Relaxed structures: amorphous Ti0.5Y0.5O1.07N0.46 on 4H-SiC

The learned potential PET-MAD made the insulator by melting and quenching. DFT then relaxed each cell, the stacks only partly.

A periodic stack with two interfaces, and hydrogen caps where the channel is cut (C120H24N22O49Si120Ti20Y20), relaxed in r2SCAN:
375
Lattice="9.2284 5.328 0 -9.2284 5.328 0 0 0 44.1765" pbc="T T T"
Si -1.54 2.623 0.043
Si 1.495 2.679 0.004
Si 3.087 5.305 0.031
Si 6.169 5.311 0.002
Si 9.185 5.318 -0.001
Si 0.064 5.382 0.048
Si 4.615 7.917 0.056
C -1.514 4.435 0.544
C -0.01 1.752 0.646
C 3.056 1.794 0.598
C -4.645 4.411 0.555
C 4.631 4.427 0.603
C -3.091 7.045 0.627
C -0.01 7.13 0.641
C 3.054 7.079 0.649
C -1.558 9.719 0.607
C 1.511 9.765 0.577
C 1.549 4.441 0.659
C 6.166 7.075 0.665
Si 0.001 1.768 2.524
Si 3.073 1.777 2.49
Si -4.622 4.44 2.473
Si -1.535 4.441 2.488
Si 1.544 4.439 2.53
Si 4.619 4.437 2.506
Si -3.079 7.088 2.505
Si -0.002 7.112 2.522
Si 3.068 7.101 2.526
Si 6.157 7.097 2.535
Si -1.543 9.755 2.507
Si 1.535 9.768 2.489
C -1.538 0.888 3.142
C 1.538 0.888 3.142
C -6.152 3.552 3.142
C -3.076 3.552 3.142
C 0 3.552 3.142
C 3.076 3.552 3.142
C 6.152 3.552 3.142
C -4.614 6.216 3.142
C -1.538 6.216 3.142
C 1.538 6.216 3.142
C 4.614 6.216 3.142
C 0 8.88 3.142
Si -1.538 0.888 5.036
Si 1.538 0.888 5.036
Si -6.152 3.552 5.036
Si -3.076 3.552 5.036
Si 0 3.552 5.036
Si 3.076 3.552 5.036
Si 6.152 3.552 5.036
Si -4.614 6.216 5.036
Si -1.538 6.216 5.036
Si 1.538 6.216 5.036
Si 4.614 6.216 5.036
Si 0 8.88 5.036
C -3.076 1.776 5.666
C 0 1.776 5.666
C 3.076 1.776 5.666
C -7.69 4.44 5.666
C -4.614 4.44 5.666
C -1.538 4.44 5.666
C 1.538 4.44 5.666
C 4.614 4.44 5.666
C 7.69 4.44 5.666
C -3.076 7.104 5.666
C 0 7.104 5.666
C 3.076 7.104 5.666
Si -3.076 1.776 7.554
Si 0 1.776 7.554
Si 3.076 1.776 7.554
Si -7.69 4.44 7.554
Si -4.614 4.44 7.554
Si -1.538 4.44 7.554
Si 1.538 4.44 7.554
Si 4.614 4.44 7.554
Si 7.69 4.44 7.554
Si -3.076 7.104 7.554
Si 0 7.104 7.554
Si 3.076 7.104 7.554
C 0 0 8.178
C -4.614 2.664 8.178
C -1.538 2.664 8.178
C 1.538 2.664 8.178
C 4.614 2.664 8.178
C -6.152 5.328 8.178
C -3.076 5.328 8.178
C 0 5.328 8.178
C 3.076 5.328 8.178
C 6.152 5.328 8.178
C -1.538 7.992 8.178
C 1.538 7.992 8.178
Si 0 0 10.071
Si -4.614 2.664 10.071
Si -1.538 2.664 10.071
Si 1.538 2.664 10.071
Si 4.614 2.664 10.071
Si -6.152 5.328 10.071
Si -3.076 5.328 10.071
Si 0 5.328 10.071
Si 3.076 5.328 10.071
Si 6.152 5.328 10.071
Si -1.538 7.992 10.071
Si 1.538 7.992 10.071
C -3.076 1.776 10.702
C 0 1.776 10.702
C 3.076 1.776 10.702
C -7.69 4.44 10.702
C -4.614 4.44 10.702
C -1.538 4.44 10.702
C 1.538 4.44 10.702
C 4.614 4.44 10.702
C 7.69 4.44 10.702
C -3.076 7.104 10.702
C 0 7.104 10.702
C 3.076 7.104 10.702
H -3.076 1.776 11.772
H 0 1.776 11.772
H 3.076 1.776 11.772
H -7.69 4.44 11.772
H -4.614 4.44 11.772
H -1.538 4.44 11.772
H 1.538 4.44 11.772
H 4.614 4.44 11.772
H 7.69 4.44 11.772
H -3.076 7.104 11.772
H 0 7.104 11.772
H 3.076 7.104 11.772
H -3.076 1.776 15.632
H 0 1.776 15.632
H 3.076 1.776 15.632
H -7.69 4.44 15.632
H -4.614 4.44 15.632
H -1.538 4.44 15.632
H 1.538 4.44 15.632
H 4.614 4.44 15.632
H 7.69 4.44 15.632
H -3.076 7.104 15.632
H 0 7.104 15.632
H 3.076 7.104 15.632
C -3.076 1.776 16.702
C 0 1.776 16.702
C 3.076 1.776 16.702
C -7.69 4.44 16.702
C -4.614 4.44 16.702
C -1.538 4.44 16.702
C 1.538 4.44 16.702
C 4.614 4.44 16.702
C 7.69 4.44 16.702
C -3.076 7.104 16.702
C 0 7.104 16.702
C 3.076 7.104 16.702
Si 0 0 17.333
Si -4.614 2.664 17.333
Si -1.538 2.664 17.333
Si 1.538 2.664 17.333
Si 4.614 2.664 17.333
Si -6.152 5.328 17.333
Si -3.076 5.328 17.333
Si 0 5.328 17.333
Si 3.076 5.328 17.333
Si 6.152 5.328 17.333
Si -1.538 7.992 17.333
Si 1.538 7.992 17.333
C 0 0 19.227
C -4.614 2.664 19.227
C -1.538 2.664 19.227
C 1.538 2.664 19.227
C 4.614 2.664 19.227
C -6.152 5.328 19.227
C -3.076 5.328 19.227
C 0 5.328 19.227
C 3.076 5.328 19.227
C 6.152 5.328 19.227
C -1.538 7.992 19.227
C 1.538 7.992 19.227
Si -3.076 1.776 19.85
Si 0 1.776 19.85
Si 3.076 1.776 19.85
Si -7.69 4.44 19.85
Si -4.614 4.44 19.85
Si -1.538 4.44 19.85
Si 1.538 4.44 19.85
Si 4.614 4.44 19.85
Si 7.69 4.44 19.85
Si -3.076 7.104 19.85
Si 0 7.104 19.85
Si 3.076 7.104 19.85
C -3.076 1.776 21.738
C 0 1.776 21.738
C 3.076 1.776 21.738
C -7.69 4.44 21.738
C -4.614 4.44 21.738
C -1.538 4.44 21.738
C 1.538 4.44 21.738
C 4.614 4.44 21.738
C 7.69 4.44 21.738
C -3.076 7.104 21.738
C 0 7.104 21.738
C 3.076 7.104 21.738
Si -1.538 0.888 22.369
Si 1.538 0.888 22.369
Si -6.152 3.552 22.369
Si -3.076 3.552 22.369
Si 0 3.552 22.369
Si 3.076 3.552 22.369
Si 6.152 3.552 22.369
Si -4.614 6.216 22.369
Si -1.538 6.216 22.369
Si 1.538 6.216 22.369
Si 4.614 6.216 22.369
Si 0 8.88 22.369
C -1.538 0.888 24.262
C 1.538 0.888 24.262
C -6.152 3.552 24.262
C -3.076 3.552 24.262
C 0 3.552 24.262
C 3.076 3.552 24.262
C 6.152 3.552 24.262
C -4.614 6.216 24.262
C -1.538 6.216 24.262
C 1.538 6.216 24.262
C 4.614 6.216 24.262
C 0 8.88 24.262
Si 0.011 1.777 24.905
Si 3.078 1.78 24.913
Si -4.616 4.44 24.863
Si -1.545 4.445 24.867
Si 1.537 4.439 24.916
Si 4.617 4.442 24.928
Si 7.692 4.442 24.884
Si -3.073 7.122 24.896
Si 0.005 7.104 24.895
Si 3.069 7.096 24.893
Si 6.151 7.102 24.886
Si 1.546 9.761 24.887
C -4.617 4.457 26.719
C -1.568 4.466 26.735
C -1.511 9.781 26.748
C -3.074 1.788 26.761
C 0.03 1.784 26.828
C 3.085 1.787 26.834
C -7.657 4.428 26.787
C 1.524 4.447 26.831
C 0.013 7.102 26.797
C 3.062 7.09 26.788
C -3.059 7.164 26.803
C 4.623 4.457 26.862
Si -1.544 2.694 27.32
Si -3.112 5.375 27.321
Si -4.624 2.683 27.355
Si -6.121 5.327 27.402
Si -0.054 5.32 27.41
Si -1.483 8.035 27.419
Si 1.545 7.984 27.415
Si 0.031 10.631 27.364
Si 1.565 2.689 27.514
Si 4.617 2.679 27.463
Si 3.062 5.329 27.466
Si 6.219 5.355 27.478
O -1.504 2.787 28.95
O -3.261 5.509 28.939
O -0.237 5.28 29.039
N 4.413 8.079 29.04
O 0.132 10.508 29.006
O -6.024 5.267 29.061
O 1.499 8.002 29.14
O -1.301 8.152 29.062
O 1.699 2.769 29.175
O 3.006 5.323 29.152
N 6.391 5.393 29.165
O -4.65 7.961 29.171
Ti -5.922 3.675 30.158
Y -0.966 1.199 30.277
Y 4.803 6.308 30.309
Y -2.242 4.265 30.351
Ti 0.186 8.952 30.352
Y 1.149 5.927 30.484
Ti -4.508 6.146 30.451
Y -2.873 8.795 30.473
Ti 2.993 3.274 30.552
N -4.524 4.46 31.144
N -7.648 4.515 31.34
O 4.52 4.357 31.416
O 7.974 4.654 31.444
N -2.897 6.668 31.423
O -2.662 2.181 31.474
N -6.018 6.995 31.482
N -0.018 7.547 31.64
O 3.225 7.423 31.693
N 1.96 4.256 31.863
N -0.721 4.798 31.974
O 0.348 1.739 32.395
Ti -7.187 5.865 32.464
Ti -1.397 6.475 32.507
Ti 0.48 3.636 32.76
Y -4.194 3.035 32.891
Y 1.489 8.382 33.234
Y 3.563 5.231 33.428
Y 7.805 5.726 33.47
O -5.957 4.71 33.58
O 5.383 6.386 33.841
O -3.235 4.649 33.977
O 2.143 6.672 34.326
N -8.56 4.99 34.429
O -1.061 6.852 34.393
O 0.669 3.946 34.6
O -3.909 7.323 34.613
Ti -4.683 5.645 34.696
O -1.432 1.99 34.992
O 7.05 4.237 34.972
O 4.132 4.498 35.42
Y 0.698 1.917 35.698
O -6.229 6.871 35.674
Ti -2.002 7.915 35.684
Y -2.227 4.008 35.817
Y 0.69 5.89 35.804
Ti 4.29 2.843 36.068
Y 5.985 5.943 36.118
O -4.259 5.002 36.304
Ti 0.666 9.62 36.264
N -0.478 8.167 36.865
O -3.384 7.607 37.01
O -3.092 2.544 37.131
O -6.966 4.067 37.132
O -1.138 5.422 37.068
N -0.146 0.328 37.267
N 2.059 5.651 37.529
O 0.749 2.957 37.653
O 3.617 3.049 37.908
N 6.22 4.718 37.969
Y -5.518 5.708 38.101
Ti 2.037 4.1 38.429
Ti -1.355 9.561 38.363
Y 2.528 7.629 38.511
Ti -0.911 6.52 38.815
Ti 0.29 1.266 38.904
Ti 5.331 3.18 39.015
Y -2.816 3.245 39.099
O -4.95 3.903 39.185
O -7.223 6.444 39.405
N -1.922 8.037 39.533
N 0.695 7.137 39.843
O -0.833 2.412 39.939
N 8.528 5.246 39.92
N -1.73 5.295 39.908
N -4.329 6.777 39.9
O 1.56 4.42 40.208
O 4.555 4.289 40.255
O 6.044 6.835 40.412
N 3.315 6.894 40.438
Ti -2.826 6.579 41.101
Ti 1.749 6.33 41.245
Y -0.205 8.783 41.249
Ti -1.605 0.989 41.32
Y 3.039 2.129 41.315
Ti 4.593 5.877 41.296
Y -0.362 3.999 41.373
Y -5.028 4.075 41.446
N -3.122 5.214 42.331
N -6.321 5.471 42.361
O 3.146 5.337 42.541
O 8.943 5.338 42.529
O 6.244 5.414 42.498
O -1.656 7.782 42.494
O -4.489 7.931 42.541
O 1.531 7.921 42.491
O -1.501 2.497 42.55
O 1.333 2.821 42.555
O 0.319 5.578 42.598
O 4.648 7.676 42.624
Si -6.213 5.365 44.049
Si -3.1 5.284 44.062
Si -1.591 7.923 44.162
Si -4.593 7.961 44.154
Si 1.54 7.985 44.17

A periodic stack with two interfaces, and hydrogen caps where the channel is cut (C120H24N22O49Si120Ti20Y20), relaxed in r2SCAN:
375
Lattice="9.2284 5.328 0 -9.2284 5.328 0 0 0 44.7538" pbc="T T T"
Si -9.207 5.334 0.04
Si -3.051 5.379 0.003
Si -1.572 8.014 0.018
Si 1.602 2.634 0.069
Si 4.644 2.68 0.105
Si 0.006 5.321 0.376
C -3.029 1.771 0.511
C 3.112 7.126 0.542
C 0.033 1.796 0.626
C -7.649 4.44 0.61
C -4.577 4.448 0.577
C -1.533 4.427 0.627
C 1.565 4.442 0.615
C 7.696 4.449 0.642
C 4.607 4.48 0.6
C 0.021 7.121 0.566
C -6.113 7.1 0.693
C -3.057 7.115 0.7
Si -3.067 1.77 2.445
Si 0 1.776 2.505
Si -7.672 4.437 2.495
Si -4.614 4.439 2.476
Si -1.546 4.427 2.543
Si 7.682 4.445 2.511
Si 4.615 4.459 2.495
Si -6.146 7.091 2.543
Si -3.078 7.106 2.543
Si 0.005 7.114 2.539
Si 3.092 7.114 2.455
Si 1.549 4.438 2.552
C -1.538 0.888 3.142
C 1.538 0.888 3.142
C -6.152 3.552 3.142
C -3.076 3.552 3.142
C 0 3.552 3.142
C 3.076 3.552 3.142
C 6.152 3.552 3.142
C -4.614 6.216 3.142
C -1.538 6.216 3.142
C 1.538 6.216 3.142
C 4.614 6.216 3.142
C 0 8.88 3.142
Si -1.538 0.888 5.036
Si 1.538 0.888 5.036
Si -6.152 3.552 5.036
Si -3.076 3.552 5.036
Si 0 3.552 5.036
Si 3.076 3.552 5.036
Si 6.152 3.552 5.036
Si -4.614 6.216 5.036
Si -1.538 6.216 5.036
Si 1.538 6.216 5.036
Si 4.614 6.216 5.036
Si 0 8.88 5.036
C -3.076 1.776 5.666
C 0 1.776 5.666
C 3.076 1.776 5.666
C -7.69 4.44 5.666
C -4.614 4.44 5.666
C -1.538 4.44 5.666
C 1.538 4.44 5.666
C 4.614 4.44 5.666
C 7.69 4.44 5.666
C -3.076 7.104 5.666
C 0 7.104 5.666
C 3.076 7.104 5.666
Si -3.076 1.776 7.554
Si 0 1.776 7.554
Si 3.076 1.776 7.554
Si -7.69 4.44 7.554
Si -4.614 4.44 7.554
Si -1.538 4.44 7.554
Si 1.538 4.44 7.554
Si 4.614 4.44 7.554
Si 7.69 4.44 7.554
Si -3.076 7.104 7.554
Si 0 7.104 7.554
Si 3.076 7.104 7.554
C 0 0 8.178
C -4.614 2.664 8.178
C -1.538 2.664 8.178
C 1.538 2.664 8.178
C 4.614 2.664 8.178
C -6.152 5.328 8.178
C -3.076 5.328 8.178
C 0 5.328 8.178
C 3.076 5.328 8.178
C 6.152 5.328 8.178
C -1.538 7.992 8.178
C 1.538 7.992 8.178
Si 0 0 10.071
Si -4.614 2.664 10.071
Si -1.538 2.664 10.071
Si 1.538 2.664 10.071
Si 4.614 2.664 10.071
Si -6.152 5.328 10.071
Si -3.076 5.328 10.071
Si 0 5.328 10.071
Si 3.076 5.328 10.071
Si 6.152 5.328 10.071
Si -1.538 7.992 10.071
Si 1.538 7.992 10.071
C -3.076 1.776 10.702
C 0 1.776 10.702
C 3.076 1.776 10.702
C -7.69 4.44 10.702
C -4.614 4.44 10.702
C -1.538 4.44 10.702
C 1.538 4.44 10.702
C 4.614 4.44 10.702
C 7.69 4.44 10.702
C -3.076 7.104 10.702
C 0 7.104 10.702
C 3.076 7.104 10.702
H -3.076 1.776 11.772
H 0 1.776 11.772
H 3.076 1.776 11.772
H -7.69 4.44 11.772
H -4.614 4.44 11.772
H -1.538 4.44 11.772
H 1.538 4.44 11.772
H 4.614 4.44 11.772
H 7.69 4.44 11.772
H -3.076 7.104 11.772
H 0 7.104 11.772
H 3.076 7.104 11.772
H -3.076 1.776 15.632
H 0 1.776 15.632
H 3.076 1.776 15.632
H -7.69 4.44 15.632
H -4.614 4.44 15.632
H -1.538 4.44 15.632
H 1.538 4.44 15.632
H 4.614 4.44 15.632
H 7.69 4.44 15.632
H -3.076 7.104 15.632
H 0 7.104 15.632
H 3.076 7.104 15.632
C -3.076 1.776 16.702
C 0 1.776 16.702
C 3.076 1.776 16.702
C -7.69 4.44 16.702
C -4.614 4.44 16.702
C -1.538 4.44 16.702
C 1.538 4.44 16.702
C 4.614 4.44 16.702
C 7.69 4.44 16.702
C -3.076 7.104 16.702
C 0 7.104 16.702
C 3.076 7.104 16.702
Si 0 0 17.333
Si -4.614 2.664 17.333
Si -1.538 2.664 17.333
Si 1.538 2.664 17.333
Si 4.614 2.664 17.333
Si -6.152 5.328 17.333
Si -3.076 5.328 17.333
Si 0 5.328 17.333
Si 3.076 5.328 17.333
Si 6.152 5.328 17.333
Si -1.538 7.992 17.333
Si 1.538 7.992 17.333
C 0 0 19.227
C -4.614 2.664 19.227
C -1.538 2.664 19.227
C 1.538 2.664 19.227
C 4.614 2.664 19.227
C -6.152 5.328 19.227
C -3.076 5.328 19.227
C 0 5.328 19.227
C 3.076 5.328 19.227
C 6.152 5.328 19.227
C -1.538 7.992 19.227
C 1.538 7.992 19.227
Si -3.076 1.776 19.85
Si 0 1.776 19.85
Si 3.076 1.776 19.85
Si -7.69 4.44 19.85
Si -4.614 4.44 19.85
Si -1.538 4.44 19.85
Si 1.538 4.44 19.85
Si 4.614 4.44 19.85
Si 7.69 4.44 19.85
Si -3.076 7.104 19.85
Si 0 7.104 19.85
Si 3.076 7.104 19.85
C -3.076 1.776 21.738
C 0 1.776 21.738
C 3.076 1.776 21.738
C -7.69 4.44 21.738
C -4.614 4.44 21.738
C -1.538 4.44 21.738
C 1.538 4.44 21.738
C 4.614 4.44 21.738
C 7.69 4.44 21.738
C -3.076 7.104 21.738
C 0 7.104 21.738
C 3.076 7.104 21.738
Si -1.538 0.888 22.368
Si 1.538 0.888 22.368
Si -6.152 3.552 22.368
Si -3.076 3.552 22.368
Si 0 3.552 22.368
Si 3.076 3.552 22.368
Si 6.152 3.552 22.368
Si -4.614 6.216 22.368
Si -1.538 6.216 22.368
Si 1.538 6.216 22.368
Si 4.614 6.216 22.368
Si 0 8.88 22.368
C -1.538 0.888 24.262
C 1.538 0.888 24.262
C -6.152 3.552 24.262
C -3.076 3.552 24.262
C 0 3.552 24.262
C 3.076 3.552 24.262
C 6.152 3.552 24.262
C -4.614 6.216 24.262
C -1.538 6.216 24.262
C 1.538 6.216 24.262
C 4.614 6.216 24.262
C 0 8.88 24.262
Si -0.005 1.787 24.894
Si -4.622 4.446 24.875
Si -1.538 4.434 24.923
Si 1.537 4.445 24.922
Si 4.61 4.425 24.881
Si -6.154 7.102 24.912
Si -3.08 7.096 24.905
Si -0.003 7.098 24.888
Si 3.058 7.108 24.883
Si 6.145 7.095 24.92
Si -1.531 9.757 24.866
Si 1.537 9.767 24.885
C -4.653 4.449 26.739
C 4.601 4.389 26.749
C -1.513 9.729 26.737
C -0.028 1.801 26.777
C -1.562 4.417 26.831
C 1.54 4.463 26.847
C -6.17 7.091 26.823
C -3.098 7.075 26.8
C -0.025 7.085 26.763
C 3.013 7.123 26.763
C 1.515 9.772 26.77
C 6.101 7.058 26.876
Si -0.017 0.026 27.331
Si 6.161 5.187 27.341
Si 4.52 8.027 27.332
Si 1.525 2.675 27.44
Si -6.184 5.309 27.421
Si -3.125 5.285 27.435
Si 3.13 5.36 27.398
Si -1.553 7.948 27.384
Si 1.459 8.011 27.416
Si -1.571 2.646 27.518
Si -0.039 5.34 27.481
Si -4.622 7.955 27.461
O 0.004 0.175 28.982
O 6.259 4.875 28.955
O -3.274 5.123 29.046
O 3.376 5.501 29.002
O -1.546 7.882 29.032
O 4.351 8.134 28.975
O -6.242 5.228 29.085
O -4.572 7.893 29.112
O 1.213 8.167 29.06
N 1.513 2.684 29.177
N -0.093 5.507 29.215
N -1.611 2.545 29.261
Y 5.721 6.686 29.903
Ti 0.084 1.963 30.097
Ti -0.159 7.072 30.231
Y 1.897 4.73 30.313
Ti 0.952 9.816 30.319
Ti -5.106 3.997 30.469
Y -2.013 4.516 30.649
Y -6.064 6.991 30.586
Y -2.979 8.648 30.553
O -0.391 8.997 31.209
N 1.043 0.8 31.272
O -6.688 3.928 31.375
O -4.402 5.597 31.368
O 1.313 6.57 31.384
N -3.909 2.96 31.46
O -0.047 3.48 31.486
O 3.346 3.622 31.472
O -1.414 6.531 31.526
N 6.02 5.524 31.973
Ti 5.218 6.961 32.843
N -3.274 7.863 32.868
Ti 1.805 6.679 33.168
Ti -0.257 3.961 33.29
O -2.008 4.688 33.306
Y -7.629 5.051 33.291
Ti -4.586 5.779 33.255
N 3.551 6.233 33.323
O -6.05 6.782 33.276
Ti -2.024 6.721 33.516
Y 3.727 3.886 33.559
Y 7.134 4.393 33.669
O -5.142 4.256 34.04
N 0.989 5.119 33.988
O 8.906 5.359 34.132
O 1.558 8.256 34.055
O -3.2 2.019 34.589
O -0.127 2.818 34.658
O -3.567 6.18 34.835
O -1.123 7.668 34.805
O 5.338 4.605 34.966
Y -2.946 4.105 35.492
O 2.68 3.292 35.583
O -7.196 5.492 35.629
Y 2.77 8.724 35.797
Ti 1.015 4.023 35.894
Ti 5.432 6.15 35.883
Y 0 0.983 36.027
O -1.099 5.056 36.112
Y -5.504 6.728 36.387
Ti -0.378 6.786 36.464
O 6.97 5.865 36.745
O 3.941 6.925 36.674
O -4.776 4.558 36.923
O 1.068 5.478 37.122
O 1.096 8.035 37.148
O 0.327 2.932 37.186
N -2.603 2.989 37.82
N -1.363 6.972 37.991
O -4.228 7.699 38.07
N -0.161 0.239 38.165
O 2.552 1.606 38.282
Y 2.581 6.503 38.404
Ti -4.098 3.786 38.526
Y -0.914 4.408 38.498
Ti -1.812 1.26 38.598
Y -0.044 8.782 38.954
O 3.186 4.577 39.231
Ti -2.898 6.977 39.182
Ti 3.565 2.846 39.305
Ti 0.946 1.128 39.351
N -3.157 5.142 39.511
O 4.121 7.963 39.603
N -0.574 2.246 39.916
O 6.598 5.665 39.861
O 1.302 7.26 40.071
O -1.817 8.063 40.436
N -8.319 4.96 40.533
O 2.231 2.358 40.674
O -4.418 7.642 40.674
O -0.567 5.057 40.841
Y 0.481 3.409 41.622
Y -2.975 3.999 41.734
Y 7.785 6.119 41.701
Y -0.251 7.011 41.68
Y 3.268 7.093 41.677
Ti -3.09 8.609 42.09
Ti -5.872 7.199 42.182
Ti -7.774 4.608 42.272
N -4.454 2.751 42.855
N -1.327 2.777 42.881
N 1.512 8.062 42.897
O 6.188 5.076 42.991
O 2.884 5.392 43.014
N -6.149 5.529 42.962
N 0.029 0.021 43.112
N -1.728 8.011 43.078
O 1.854 2.685 43.203
N 4.691 2.708 43.157
O -2.881 5.465 43.155
Si -4.547 2.688 44.553
Si -1.47 2.662 44.597
Si 3.076 5.365 44.635
Si 1.588 8.013 44.633
Si 6.166 5.302 44.678
Si -6.1 5.353 44.716
